Relaxed structures from a DFT study of an adlayer of atomic N on Al/Ni-terminated NiAl(110)

They can include metastable forms and reference structures, such as a clean host or a free molecule. Learned potentials proposed many of the starting structures, and made any amorphous part.

A slab (Al32NNi32), relaxed in rev-vdW-DF2 with the first 32 atoms held:
65
Lattice="9.9787 0 0 -3.3262 9.408 0 0 0 20" pbc="T T F"
Ni 0 0 6
Al 2.495 0 6
Ni 4.989 0 6
Al 7.484 0 6
Al -0.832 2.352 6
Ni 1.663 2.352 6
Al 4.158 2.352 6
Ni 6.652 2.352 6
Ni -1.663 4.704 6
Al 0.832 4.704 6
Ni 3.326 4.704 6
Al 5.821 4.704 6
Al -2.495 7.056 6
Ni 0 7.056 6
Al 2.495 7.056 6
Ni 4.989 7.056 6
Al 0.832 1.176 8.037
Ni 3.326 1.176 8.037
Al 5.821 1.176 8.037
Ni 8.316 1.176 8.037
Ni 0 3.528 8.037
Al 2.495 3.528 8.037
Ni 4.989 3.528 8.037
Al 7.484 3.528 8.037
Al -0.832 5.88 8.037
Ni 1.663 5.88 8.037
Al 4.158 5.88 8.037
Ni 6.653 5.88 8.037
Ni -1.663 8.232 8.037
Al 0.832 8.232 8.037
Ni 3.326 8.232 8.037
Al 5.821 8.232 8.037
Al 2.477 0.013 10.037
Ni 4.959 0.011 10.024
Al 0.855 4.737 10.019
Ni 3.357 4.693 10.024
Al 5.839 4.691 10.037
Ni 5.01 7.031 10.024
Ni -0.02 7.081 10.024
Al 2.495 7.056 10.036
Al 4.134 9.375 10.02
Ni -0.004 0.016 10.058
Ni 1.647 2.35 10.058
Al 4.158 2.352 10.072
Ni 6.669 2.354 10.058
Ni 8.319 4.688 10.058
Al -2.495 7.056 10.072
Al -0.831 2.352 10.172
Ni 3.24 1.177 11.993
Ni 5.076 3.527 11.993
Ni 6.683 5.799 11.993
Ni 1.699 5.931 11.978
Ni 3.29 8.181 11.978
Ni -1.693 8.313 11.993
Ni 8.082 0.846 12.077
Ni 0.233 3.858 12.077
Al 5.702 1.136 12.178
Al 0.751 1.233 12.2
Al 7.565 3.471 12.2
Al 2.613 3.568 12.178
Al 4.181 5.864 12.183
Al -0.833 6.005 12.178
Al 5.823 8.107 12.178
Al 0.809 8.248 12.183
N -0.831 2.352 12.451

A slab (Al32NNi32), relaxed in rev-vdW-DF2 with the first 32 atoms held:
65
Lattice="9.9787 0 0 -3.3262 9.408 0 0 0 20" pbc="T T F"
Ni 0 0 6
Al 2.495 0 6
Ni 4.989 0 6
Al 7.484 0 6
Al -0.832 2.352 6
Ni 1.663 2.352 6
Al 4.158 2.352 6
Ni 6.652 2.352 6
Ni -1.663 4.704 6
Al 0.832 4.704 6
Ni 3.326 4.704 6
Al 5.821 4.704 6
Al -2.495 7.056 6
Ni 0 7.056 6
Al 2.495 7.056 6
Ni 4.989 7.056 6
Al 0.832 1.176 8.037
Ni 3.326 1.176 8.037
Al 5.821 1.176 8.037
Ni 8.316 1.176 8.037
Ni 0 3.528 8.037
Al 2.495 3.528 8.037
Ni 4.989 3.528 8.037
Al 7.484 3.528 8.037
Al -0.832 5.88 8.037
Ni 1.663 5.88 8.037
Al 4.158 5.88 8.037
Ni 6.653 5.88 8.037
Ni -1.663 8.232 8.037
Al 0.832 8.232 8.037
Ni 3.326 8.232 8.037
Al 5.821 8.232 8.037
Ni 0 0 10.034
Al -0.798 2.364 10.033
Ni 6.683 2.397 10.034
Ni -1.663 4.704 10.025
Al 0.832 4.668 10.032
Ni 3.326 4.704 10.034
Al 5.82 4.74 10.032
Ni -0.032 7.012 10.034
Al 7.45 7.045 10.032
Ni 4.989 0 10.117
Al 7.492 0.04 10.071
Ni 1.709 2.319 10.055
Al 4.192 2.374 10.071
Al 2.46 7.035 10.071
Ni 4.944 7.089 10.053
Al -0.84 9.368 10.071
Ni 3.378 1.138 11.973
Ni 8.418 1.265 11.971
Ni 0.039 3.5 11.981
Ni 5.039 3.655 11.971
Ni 1.613 5.753 11.97
Ni 6.613 5.908 11.982
Ni -1.766 8.143 11.971
Ni 3.272 8.271 11.973
Al 0.891 1.147 12.164
Al 6.027 1.468 12.247
Al 2.541 3.481 12.163
Al 7.54 3.608 12.211
Al -0.887 5.801 12.211
Al 4.11 5.928 12.164
Al 0.626 7.94 12.247
Al 5.761 8.261 12.165
N 4.989 0.001 12.4

A slab (Al32N4Ni32), relaxed in rev-vdW-DF2 with the first 32 atoms held:
68
Lattice="9.9787 0 0 -3.3262 9.408 0 0 0 20" pbc="T T F"
Ni 0 0 6
Al 2.495 0 6
Ni 4.989 0 6
Al 7.484 0 6
Al -0.832 2.352 6
Ni 1.663 2.352 6
Al 4.158 2.352 6
Ni 6.652 2.352 6
Ni -1.663 4.704 6
Al 0.832 4.704 6
Ni 3.326 4.704 6
Al 5.821 4.704 6
Al -2.495 7.056 6
Ni 0 7.056 6
Al 2.495 7.056 6
Ni 4.989 7.056 6
Al 0.832 1.176 8.037
Ni 3.326 1.176 8.037
Al 5.821 1.176 8.037
Ni 8.316 1.176 8.037
Ni 0 3.528 8.037
Al 2.495 3.528 8.037
Ni 4.989 3.528 8.037
Al 7.484 3.528 8.037
Al -0.832 5.88 8.037
Ni 1.663 5.88 8.037
Al 4.158 5.88 8.037
Ni 6.653 5.88 8.037
Ni -1.663 8.232 8.037
Al 0.832 8.232 8.037
Ni 3.326 8.232 8.037
Al 5.821 8.232 8.037
Al -0.831 2.352 9.975
Al 4.158 2.352 9.976
Al -2.494 7.056 9.975
Al 2.495 7.056 9.976
Ni 0 -0.001 10.09
Al 2.495 0 10.09
Ni 4.989 -0.001 10.09
Al 7.484 0 10.089
Ni 1.664 2.352 10.09
Ni 6.653 2.352 10.089
Ni -1.663 4.703 10.089
Al 0.832 4.704 10.09
Ni 3.326 4.704 10.089
Al 5.821 4.704 10.09
Ni 0 7.056 10.09
Ni 4.99 7.056 10.089
Ni 3.488 1.404 12.027
Ni 8.478 1.404 12.027
Ni -0.161 3.299 12.027
Ni 4.827 3.298 12.027
Ni 1.825 6.109 12.027
Ni 6.815 6.109 12.027
Ni -1.824 8.003 12.028
Ni 3.164 8.003 12.027
Al 0.958 1.087 12.2
Al 5.947 1.087 12.2
Al 2.37 3.616 12.201
Al 7.359 3.616 12.2
Al -0.706 5.791 12.2
Al 4.283 5.791 12.199
Al 0.706 8.32 12.201
Al 5.696 8.32 12.201
N 2.495 -0.001 12.696
N 7.484 -0.001 12.694
N 0.832 4.703 12.694
N 5.821 4.703 12.69

A slab (Al32N4Ni32), relaxed in rev-vdW-DF2 with the first 32 atoms held:
68
Lattice="9.9787 0 0 -3.3262 9.408 0 0 0 20" pbc="T T F"
Ni 0 0 6
Al 2.495 0 6
Ni 4.989 0 6
Al 7.484 0 6
Al -0.832 2.352 6
Ni 1.663 2.352 6
Al 4.158 2.352 6
Ni 6.652 2.352 6
Ni -1.663 4.704 6
Al 0.832 4.704 6
Ni 3.326 4.704 6
Al 5.821 4.704 6
Al -2.495 7.056 6
Ni 0 7.056 6
Al 2.495 7.056 6
Ni 4.989 7.056 6
Al 0.832 1.176 8.037
Ni 3.326 1.176 8.037
Al 5.821 1.176 8.037
Ni 8.316 1.176 8.037
Ni 0 3.528 8.037
Al 2.495 3.528 8.037
Ni 4.989 3.528 8.037
Al 7.484 3.528 8.037
Al -0.832 5.88 8.037
Ni 1.663 5.88 8.037
Al 4.158 5.88 8.037
Ni 6.653 5.88 8.037
Ni -1.663 8.232 8.037
Al 0.832 8.232 8.037
Ni 3.326 8.232 8.037
Al 5.821 8.232 8.037
Al 7.43 0.024 10.007
Ni 1.663 2.335 10.044
Al 4.169 2.393 10.03
Al 0.844 4.712 9.98
Ni 3.345 4.747 10.032
Ni 4.929 7.103 9.993
Al -0.845 9.396 10.012
Al -0.799 2.312 10.094
Ni 6.692 2.414 10.068
Ni 8.32 4.655 10.068
Al 5.848 4.778 10.132
Ni -0.087 7.019 10.074
Al 7.44 7.025 10.077
Al 2.432 7.091 10.053
Ni 6.629 9.35 10.096
Ni 4.977 0.084 10.187
Ni 3.272 1.182 11.947
Ni 8.281 0.787 12.029
Ni 4.791 3.655 11.955
Ni 1.561 5.883 11.965
Ni 3.303 8.257 12.016
Ni -1.669 8.382 12.012
Al 2.49 3.558 12.145
Ni 0.18 3.859 12.052
Al 3.979 5.928 12.149
Al 0.867 1.232 12.181
Al 7.862 3.365 12.226
Al -1.026 5.939 12.212
Al 5.808 7.94 12.212
Al 0.688 8.035 12.252
N 4.929 0.157 12.417
Al 6.023 1.576 12.45
N -0.648 2.233 12.622
Ni 6.385 5.283 12.729
N 7.333 6.884 12.704
N 6.227 3.349 13.118

A slab (Al32N4Ni32), relaxed in rev-vdW-DF2 with the first 32 atoms held:
68
Lattice="9.9787 0 0 -3.3262 9.408 0 0 0 20" pbc="T T F"
Ni 0 0 6
Al 2.495 0 6
Ni 4.989 0 6
Al 7.484 0 6
Al -0.832 2.352 6
Ni 1.663 2.352 6
Al 4.158 2.352 6
Ni 6.652 2.352 6
Ni -1.663 4.704 6
Al 0.832 4.704 6
Ni 3.326 4.704 6
Al 5.821 4.704 6
Al -2.495 7.056 6
Ni 0 7.056 6
Al 2.495 7.056 6
Ni 4.989 7.056 6
Al 0.832 1.176 8.037
Ni 3.326 1.176 8.037
Al 5.821 1.176 8.037
Ni 8.316 1.176 8.037
Ni 0 3.528 8.037
Al 2.495 3.528 8.037
Ni 4.989 3.528 8.037
Al 7.484 3.528 8.037
Al -0.832 5.88 8.037
Ni 1.663 5.88 8.037
Al 4.158 5.88 8.037
Ni 6.653 5.88 8.037
Ni -1.663 8.232 8.037
Al 0.832 8.232 8.037
Ni 3.326 8.232 8.037
Al 5.821 8.232 8.037
Al 7.49 0.018 9.987
Ni 9.952 0.009 10.044
Al -0.824 2.349 10.049
Ni 6.691 2.345 10.05
Al 0.846 4.682 10.028
Ni 3.321 4.721 10.043
Al 7.485 7.04 10.025
Al 2.493 7.078 10.033
Ni 4.949 7.071 10.024
Al -0.838 9.365 9.991
Ni 5.014 0.04 10.072
Ni 1.661 2.365 10.073
Ni -1.637 4.664 10.068
Al 5.869 4.715 10.053
Ni 0.02 6.989 10.103
Al 4.179 2.375 10.185
Ni 1.705 5.868 11.934
Ni 3.293 8.375 11.893
Ni 8.324 1.096 11.962
Ni 0.138 3.457 11.987
Ni 6.589 6.027 11.972
Ni -1.699 8.205 11.963
Ni 3.063 0.784 12.07
Ni 4.983 4.103 12.115
Al 0.735 1.11 12.168
N 4.151 2.346 12.236
Al 0.867 8.126 12.197
Al 5.843 8.291 12.17
Al 5.593 1.167 12.336
Al 2.501 3.273 12.284
Al -0.854 6.002 12.261
Al 4.215 6.31 12.455
Al 7.339 3.651 12.671
N 3.109 4.91 12.795
N 7.096 1.878 13.047
N -1.008 4.381 13.066

A slab (Al32N4Ni32), relaxed in rev-vdW-DF2 with the first 32 atoms held:
68
Lattice="9.9787 0 0 -3.3262 9.408 0 0 0 20" pbc="T T F"
Ni 0 0 6
Al 2.495 0 6
Ni 4.989 0 6
Al 7.484 0 6
Al -0.832 2.352 6
Ni 1.663 2.352 6
Al 4.158 2.352 6
Ni 6.652 2.352 6
Ni -1.663 4.704 6
Al 0.832 4.704 6
Ni 3.326 4.704 6
Al 5.821 4.704 6
Al -2.495 7.056 6
Ni 0 7.056 6
Al 2.495 7.056 6
Ni 4.989 7.056 6
Al 0.832 1.176 8.037
Ni 3.326 1.176 8.037
Al 5.821 1.176 8.037
Ni 8.316 1.176 8.037
Ni 0 3.528 8.037
Al 2.495 3.528 8.037
Ni 4.989 3.528 8.037
Al 7.484 3.528 8.037
Al -0.832 5.88 8.037
Ni 1.663 5.88 8.037
Al 4.158 5.88 8.037
Ni 6.653 5.88 8.037
Ni -1.663 8.232 8.037
Al 0.832 8.232 8.037
Ni 3.326 8.232 8.037
Al 5.821 8.232 8.037
Ni 1.667 2.347 10.041
Al 4.176 2.306 9.991
Al -0.806 2.369 9.983
Al 2.492 7.02 9.991
Al -2.451 7.064 10.008
Al -0.833 9.388 10.037
Ni 6.604 9.4 10.037
Al 7.472 0.014 10.089
Ni 6.69 2.384 10.148
Ni -1.637 4.696 10.063
Al 0.851 4.702 10.064
Ni 3.352 4.691 10.055
Ni 0.008 7.021 10.062
Ni 5 7.084 10.079
Ni 1.684 9.357 10.111
Al 5.847 4.722 10.153
Ni 3.355 1.155 11.97
Ni 8.446 1.451 12
Ni 0.059 3.442 11.974
Ni 1.856 5.807 12.017
Ni 3.238 7.957 12.005
Ni -1.775 8.309 11.967
Ni 4.827 3.156 12.068
Al 4.224 5.78 12.134
Ni 6.753 6.366 12.081
Al 0.913 1.185 12.152
Al 2.465 3.455 12.161
Al 5.895 1.029 12.26
Al 7.276 3.653 12.295
Al 0.7 8.318 12.252
Al 5.72 8.469 12.295
N 5.77 4.78 12.42
N 7.452 0.032 12.768
Al -0.845 6.027 12.772
N -1.175 4.248 13.058
N 0.794 6.75 13.177

A slab (Al32N6Ni32), relaxed in rev-vdW-DF2 with the first 32 atoms held:
70
Lattice="9.9787 0 0 -3.3262 9.408 0 0 0 20" pbc="T T F"
Ni 0 0 6
Al 2.495 0 6
Ni 4.989 0 6
Al 7.484 0 6
Al -0.832 2.352 6
Ni 1.663 2.352 6
Al 4.158 2.352 6
Ni 6.652 2.352 6
Ni -1.663 4.704 6
Al 0.832 4.704 6
Ni 3.326 4.704 6
Al 5.821 4.704 6
Al -2.495 7.056 6
Ni 0 7.056 6
Al 2.495 7.056 6
Ni 4.989 7.056 6
Al 0.832 1.176 8.037
Ni 3.326 1.176 8.037
Al 5.821 1.176 8.037
Ni 8.316 1.176 8.037
Ni 0 3.528 8.037
Al 2.495 3.528 8.037
Ni 4.989 3.528 8.037
Al 7.484 3.528 8.037
Al -0.832 5.88 8.037
Ni 1.663 5.88 8.037
Al 4.158 5.88 8.037
Ni 6.653 5.88 8.037
Ni -1.663 8.232 8.037
Al 0.832 8.232 8.037
Ni 3.326 8.232 8.037
Al 5.821 8.232 8.037
Al 2.523 0.044 9.991
Ni 6.674 2.308 10.019
Al 4.159 2.355 10.02
Al 5.779 4.642 9.972
Ni -1.665 4.709 10.024
Ni 3.278 4.711 10.018
Ni 4.991 7.053 10.024
Ni 9.964 0.002 10.102
Ni 1.632 2.418 10.083
Al 9.129 2.361 10.057
Al 0.803 4.728 10.053
Ni 0.001 7.044 10.101
Al 2.506 7.042 10.06
Ni 1.732 9.402 10.082
Al 4.187 9.387 10.052
Al 7.481 7.057 10.157
Ni 8.448 1.085 11.998
Ni 3.354 1.226 11.966
Ni 0.008 3.504 11.976
Ni 4.956 3.497 11.96
Ni 6.388 5.537 11.97
Ni 1.523 5.981 12.002
Ni 3.292 8.237 11.978
Ni -1.417 8.593 12.049
Al 5.762 1.165 12.247
Al 0.861 1.278 12.176
Al 2.494 3.479 12.25
N 7.478 7.059 12.24
Al 0.907 8.3 12.175
Al -0.909 6.021 12.3
Al 5.969 8.214 12.301
N 7.215 1.786 13.146
N -1.093 4.418 13.125
N 4.52 7.504 13.128
N 2.589 5.053 13.156
Al 7.291 3.581 13.346
N 5.685 4.526 13.424
Al 4.256 5.723 13.355

A slab (Al32N6Ni32), relaxed in rev-vdW-DF2 with the first 32 atoms held:
70
Lattice="9.9787 0 0 -3.3262 9.408 0 0 0 20" pbc="T T F"
Ni 0 0 6
Al 2.495 0 6
Ni 4.989 0 6
Al 7.484 0 6
Al -0.832 2.352 6
Ni 1.663 2.352 6
Al 4.158 2.352 6
Ni 6.652 2.352 6
Ni -1.663 4.704 6
Al 0.832 4.704 6
Ni 3.326 4.704 6
Al 5.821 4.704 6
Al -2.495 7.056 6
Ni 0 7.056 6
Al 2.495 7.056 6
Ni 4.989 7.056 6
Al 0.832 1.176 8.037
Ni 3.326 1.176 8.037
Al 5.821 1.176 8.037
Ni 8.316 1.176 8.037
Ni 0 3.528 8.037
Al 2.495 3.528 8.037
Ni 4.989 3.528 8.037
Al 7.484 3.528 8.037
Al -0.832 5.88 8.037
Ni 1.663 5.88 8.037
Al 4.158 5.88 8.037
Ni 6.653 5.88 8.037
Ni -1.663 8.232 8.037
Al 0.832 8.232 8.037
Ni 3.326 8.232 8.037
Al 5.821 8.232 8.037
Al 5.821 4.704 9.936
Al 2.494 0 9.959
Al 7.484 0 10.001
Al 0.832 4.704 10.001
Ni 5.039 0.061 10.094
Al -0.807 2.334 10.06
Ni 6.696 2.345 10.083
Ni 1.704 2.42 10.094
Al 4.173 2.374 10.103
Ni -1.643 4.665 10.083
Ni 3.306 4.743 10.083
Ni -0.041 6.989 10.094
Al 7.468 7.034 10.103
Al 2.469 7.074 10.06
Ni 4.946 7.062 10.083
Ni 6.602 9.347 10.094
Ni 5.157 3.767 11.925
Ni 6.483 5.644 11.925
Ni 3.163 0.946 11.992
Ni 8.416 1.017 11.953
Ni 0.184 3.487 11.952
Ni 1.479 5.922 11.953
Ni 3.225 8.392 11.953
Ni -1.501 8.463 11.994
Al 0.798 1.2 12.112
Al 0.864 8.21 12.111
Al 5.647 1.225 12.335
Al 2.598 3.381 12.336
Al -0.936 6.027 12.336
Al 5.994 8.183 12.336
N 4.169 2.369 12.585
N 7.472 7.04 12.587
Al 7.489 3.525 12.686
Al 4.152 5.885 12.686
N 7.213 1.773 13.077
N -0.93 4.369 13.077
N 2.592 5.04 13.078
N 4.428 7.636 13.078

A slab (Al32N6Ni32), relaxed in rev-vdW-DF2 with the first 32 atoms held:
70
Lattice="9.9787 0 0 -3.3262 9.408 0 0 0 20" pbc="T T F"
Ni 0 0 6
Al 2.495 0 6
Ni 4.989 0 6
Al 7.484 0 6
Al -0.832 2.352 6
Ni 1.663 2.352 6
Al 4.158 2.352 6
Ni 6.652 2.352 6
Ni -1.663 4.704 6
Al 0.832 4.704 6
Ni 3.326 4.704 6
Al 5.821 4.704 6
Al -2.495 7.056 6
Ni 0 7.056 6
Al 2.495 7.056 6
Ni 4.989 7.056 6
Al 0.832 1.176 8.037
Ni 3.326 1.176 8.037
Al 5.821 1.176 8.037
Ni 8.316 1.176 8.037
Ni 0 3.528 8.037
Al 2.495 3.528 8.037
Ni 4.989 3.528 8.037
Al 7.484 3.528 8.037
Al -0.832 5.88 8.037
Ni 1.663 5.88 8.037
Al 4.158 5.88 8.037
Ni 6.653 5.88 8.037
Ni -1.663 8.232 8.037
Al 0.832 8.232 8.037
Ni 3.326 8.232 8.037
Al 5.821 8.232 8.037
Al 2.482 0.023 9.993
Al 4.112 2.325 9.985
Al 9.115 2.339 10.015
Ni 3.259 4.708 10.019
Al -2.459 7.094 9.971
Ni 0.063 7.076 10.049
Al 2.539 7.056 10.034
Ni 5.016 7.083 10.048
Al 4.14 9.406 10.022
Ni 9.922 0.038 10.116
Ni 1.618 2.387 10.092
Ni 6.626 2.359 10.056
Al 0.814 4.723 10.081
Ni 1.705 9.406 10.053
Ni 8.261 4.625 10.183
Al 5.719 4.716 10.259
Ni 8.279 1.139 11.929
Ni 3.225 1.159 11.93
Ni 6.921 6.136 11.946
Ni -1.635 8.304 11.925
Ni 4.456 3.308 12.003
Ni -0.191 3.522 11.971
Ni 1.654 5.995 11.98
Ni 3.228 8.316 11.971
Al 0.812 8.336 12.168
Al 0.784 1.056 12.262
Al 5.587 1.153 12.289
N -1.627 4.684 12.287
Al -0.64 6.2 12.281
Al 5.888 8.261 12.267
N 5.594 4.776 12.461
Al 6.98 3.562 12.668
Al 2.27 3.337 12.895
Al 4.216 5.897 12.977
N 7.069 1.831 13.117
N 2.64 5.072 13.225
N 4.433 7.668 13.191
N 0.689 2.554 13.272

A slab (Al32N6Ni32), relaxed in rev-vdW-DF2 with the first 32 atoms held:
70
Lattice="9.9787 0 0 -3.3262 9.408 0 0 0 20" pbc="T T F"
Ni 0 0 6
Al 2.495 0 6
Ni 4.989 0 6
Al 7.484 0 6
Al -0.832 2.352 6
Ni 1.663 2.352 6
Al 4.158 2.352 6
Ni 6.652 2.352 6
Ni -1.663 4.704 6
Al 0.832 4.704 6
Ni 3.326 4.704 6
Al 5.821 4.704 6
Al -2.495 7.056 6
Ni 0 7.056 6
Al 2.495 7.056 6
Ni 4.989 7.056 6
Al 0.832 1.176 8.037
Ni 3.326 1.176 8.037
Al 5.821 1.176 8.037
Ni 8.316 1.176 8.037
Ni 0 3.528 8.037
Al 2.495 3.528 8.037
Ni 4.989 3.528 8.037
Al 7.484 3.528 8.037
Al -0.832 5.88 8.037
Ni 1.663 5.88 8.037
Al 4.158 5.88 8.037
Ni 6.653 5.88 8.037
Ni -1.663 8.232 8.037
Al 0.832 8.232 8.037
Ni 3.326 8.232 8.037
Al 5.821 8.232 8.037
Ni 6.685 2.33 10.001
Al -0.833 2.353 10.037
Al 4.19 2.398 9.992
Ni -1.631 4.68 10.001
Ni 3.295 4.727 10
Al 5.821 4.704 10.028
Al 7.452 7.01 9.992
Al 2.496 7.055 10.037
Ni 4.957 7.078 10
Al 2.494 0 10.098
Al 7.483 0 10.088
Ni 9.966 0.004 10.111
Ni 1.655 2.363 10.112
Al 0.832 4.705 10.088
Ni 0.007 7.047 10.112
Ni 1.674 9.405 10.112
Ni 8.5 1.159 12.02
Ni 3.535 1.475 12.012
Ni 0.079 3.36 12.021
Ni 5.019 3.573 11.975
Ni 6.621 5.838 11.976
Ni 1.584 6.05 12.02
Ni -1.875 7.936 12.011
Ni 3.14 8.25 12.02
Al 0.947 1.093 12.194
Al 5.867 1.207 12.219
Al 2.507 3.585 12.219
Al -0.845 5.826 12.219
Al 5.772 8.202 12.219
Al 0.715 8.314 12.195
N 2.494 0 12.537
N 7.253 1.831 13.197
N -0.972 4.311 13.197
N 2.633 5.099 13.198
N 4.386 7.578 13.198
N 5.82 4.705 13.333
Al 7.338 3.631 13.366
Al 4.301 5.779 13.366

A slab (Al32N8Ni32), relaxed in rev-vdW-DF2 with the first 32 atoms held:
72
Lattice="9.9787 0 0 -3.3262 9.408 0 0 0 20" pbc="T T F"
Ni 0 0 6
Al 2.495 0 6
Ni 4.989 0 6
Al 7.484 0 6
Al -0.832 2.352 6
Ni 1.663 2.352 6
Al 4.158 2.352 6
Ni 6.652 2.352 6
Ni -1.663 4.704 6
Al 0.832 4.704 6
Ni 3.326 4.704 6
Al 5.821 4.704 6
Al -2.495 7.056 6
Ni 0 7.056 6
Al 2.495 7.056 6
Ni 4.989 7.056 6
Al 0.832 1.176 8.037
Ni 3.326 1.176 8.037
Al 5.821 1.176 8.037
Ni 8.316 1.176 8.037
Ni 0 3.528 8.037
Al 2.495 3.528 8.037
Ni 4.989 3.528 8.037
Al 7.484 3.528 8.037
Al -0.832 5.88 8.037
Ni 1.663 5.88 8.037
Al 4.158 5.88 8.037
Ni 6.653 5.88 8.037
Ni -1.663 8.232 8.037
Al 0.832 8.232 8.037
Ni 3.326 8.232 8.037
Al 5.821 8.232 8.037
Al 5.839 4.729 9.925
Al 7.501 0.021 10.034
Ni 6.645 2.341 10.02
Ni -1.654 4.677 10.023
Ni 3.31 4.717 10.04
Ni 5.011 7.103 10.048
Al -0.834 9.367 9.95
Ni 5.065 0.042 10.078
Al 9.123 2.35 10.089
Ni 1.64 2.372 10.098
Al 4.151 2.381 10.11
Al 0.826 4.638 10.051
Al -2.482 7.032 10.11
Al 2.552 7.071 10.053
Ni 6.6 9.366 10.12
Ni 0.04 6.932 10.154
Ni 3.105 0.96 11.922
Ni 5.133 3.853 11.903
Ni 6.44 5.744 11.929
Ni 1.646 5.881 11.939
Ni 8.375 1.087 12.025
Ni -1.511 8.409 12.012
Ni 3.269 8.353 11.979
Al 0.759 1.16 12.127
Ni 0.051 3.442 12.058
Al 5.691 1.295 12.227
N 0.073 6.886 12.162
Al 0.987 8.427 12.19
Al 2.523 3.385 12.283
N 4.141 2.383 12.354
Al 5.918 8.216 12.441
Al -1.259 5.903 12.867
N 7.365 7.147 12.87
N 2.712 4.973 13.106
N 7.13 1.727 13.215
N 4.385 7.573 13.181
N -1.034 4.203 13.342
Al 7.28 3.511 13.425
N 5.839 4.703 13.45
Al 4.304 5.779 13.393

A slab (Al32N8Ni32), relaxed in rev-vdW-DF2 with the first 32 atoms held:
72
Lattice="9.9787 0 0 -3.3262 9.408 0 0 0 20" pbc="T T F"
Ni 0 0 6
Al 2.495 0 6
Ni 4.989 0 6
Al 7.484 0 6
Al -0.832 2.352 6
Ni 1.663 2.352 6
Al 4.158 2.352 6
Ni 6.652 2.352 6
Ni -1.663 4.704 6
Al 0.832 4.704 6
Ni 3.326 4.704 6
Al 5.821 4.704 6
Al -2.495 7.056 6
Ni 0 7.056 6
Al 2.495 7.056 6
Ni 4.989 7.056 6
Al 0.832 1.176 8.037
Ni 3.326 1.176 8.037
Al 5.821 1.176 8.037
Ni 8.316 1.176 8.037
Ni 0 3.528 8.037
Al 2.495 3.528 8.037
Ni 4.989 3.528 8.037
Al 7.484 3.528 8.037
Al -0.832 5.88 8.037
Ni 1.663 5.88 8.037
Al 4.158 5.88 8.037
Ni 6.653 5.88 8.037
Ni -1.663 8.232 8.037
Al 0.832 8.232 8.037
Ni 3.326 8.232 8.037
Al 5.821 8.232 8.037
Al 2.5 0.046 10.037
Ni 6.626 2.333 10
Al 9.139 2.307 10.041
Ni 1.642 2.384 10.012
Al 4.127 2.39 9.988
Al 5.782 4.684 10.013
Ni 5.017 7.046 10.015
Al 7.478 7.008 10.002
Al 2.522 7.12 9.998
Ni 5.036 0.003 10.112
Al 0.788 4.701 10.061
Ni 0.027 7.122 10.069
Al 4.17 9.391 10.082
Ni 0.002 0.028 10.203
Ni 8.288 4.561 10.218
Ni 3.263 4.808 10.192
Ni 3.499 1.263 11.95
Ni 6.689 5.737 11.928
Ni 1.683 6.044 11.898
Ni -1.733 8.153 11.906
Ni 8.479 1.091 12.032
Ni -0.172 3.447 12.042
Ni 4.835 3.568 11.955
Ni 3.144 8.269 12.047
Al -0.669 6.069 12.13
Al 5.856 1.252 12.165
Al 2.296 3.285 12.278
N 8.303 4.576 12.307
N 3.138 4.873 12.259
Al 5.656 7.876 12.279
Al 0.797 8.301 12.311
N -3.285 9.367 12.273
N -0.55 9.296 13.111
Al 1.278 0.962 13.161
N 7.249 1.722 13.245
Al 7.103 3.506 13.191
N 0.947 2.714 13.349
Al 4.339 5.788 13.262
N 5.739 4.661 13.39
N 4.215 7.568 13.37

A slab (Al32N8Ni32), relaxed in rev-vdW-DF2 with the first 32 atoms held:
72
Lattice="9.9787 0 0 -3.3262 9.408 0 0 0 20" pbc="T T F"
Ni 0 0 6
Al 2.495 0 6
Ni 4.989 0 6
Al 7.484 0 6
Al -0.832 2.352 6
Ni 1.663 2.352 6
Al 4.158 2.352 6
Ni 6.652 2.352 6
Ni -1.663 4.704 6
Al 0.832 4.704 6
Ni 3.326 4.704 6
Al 5.821 4.704 6
Al -2.495 7.056 6
Ni 0 7.056 6
Al 2.495 7.056 6
Ni 4.989 7.056 6
Al 0.832 1.176 8.037
Ni 3.326 1.176 8.037
Al 5.821 1.176 8.037
Ni 8.316 1.176 8.037
Ni 0 3.528 8.037
Al 2.495 3.528 8.037
Ni 4.989 3.528 8.037
Al 7.484 3.528 8.037
Al -0.832 5.88 8.037
Ni 1.663 5.88 8.037
Al 4.158 5.88 8.037
Ni 6.653 5.88 8.037
Ni -1.663 8.232 8.037
Al 0.832 8.232 8.037
Ni 3.326 8.232 8.037
Al 5.821 8.232 8.037
Al 2.533 0.057 10.002
Ni 6.693 2.31 10.009
Al 4.171 2.372 9.972
Al 5.768 4.627 9.953
Ni 3.273 4.729 10.009
Ni 8.299 4.693 10.018
Ni 4.983 7.035 10.018
Al -0.837 2.379 10.056
Ni 1.631 2.434 10.076
Al 0.789 4.724 10.061
Al 2.52 7.06 10.057
Ni 1.749 9.405 10.076
Al 4.189 9.374 10.061
Ni -0.007 7.04 10.183
Al 7.44 6.998 10.22
Ni 6.637 9.399 10.183
Ni 3.412 1.302 11.915
Ni 4.939 3.463 11.941
Ni 8.444 1.133 12.001
Ni -0.034 3.512 12.014
Ni 6.303 5.398 11.982
Ni 1.575 5.99 12.003
Ni 3.317 8.197 12.015
Ni -1.489 8.483 12.023
Al 5.831 1.242 12.159
Al 2.55 3.563 12.16
N 0.033 0.058 12.262
Al 1.109 1.48 12.306
N 7.367 6.896 12.321
N 0.039 7.109 12.262
Al 1.021 8.598 12.306
Al -1.161 5.797 12.579
Al 5.848 7.899 12.583
N 7.198 1.693 13.226
N 2.518 5.002 13.228
N -1.09 4.209 13.372
N 4.327 7.434 13.373
Al 7.237 3.475 13.474
N 5.628 4.436 13.474
Al 4.184 5.632 13.476
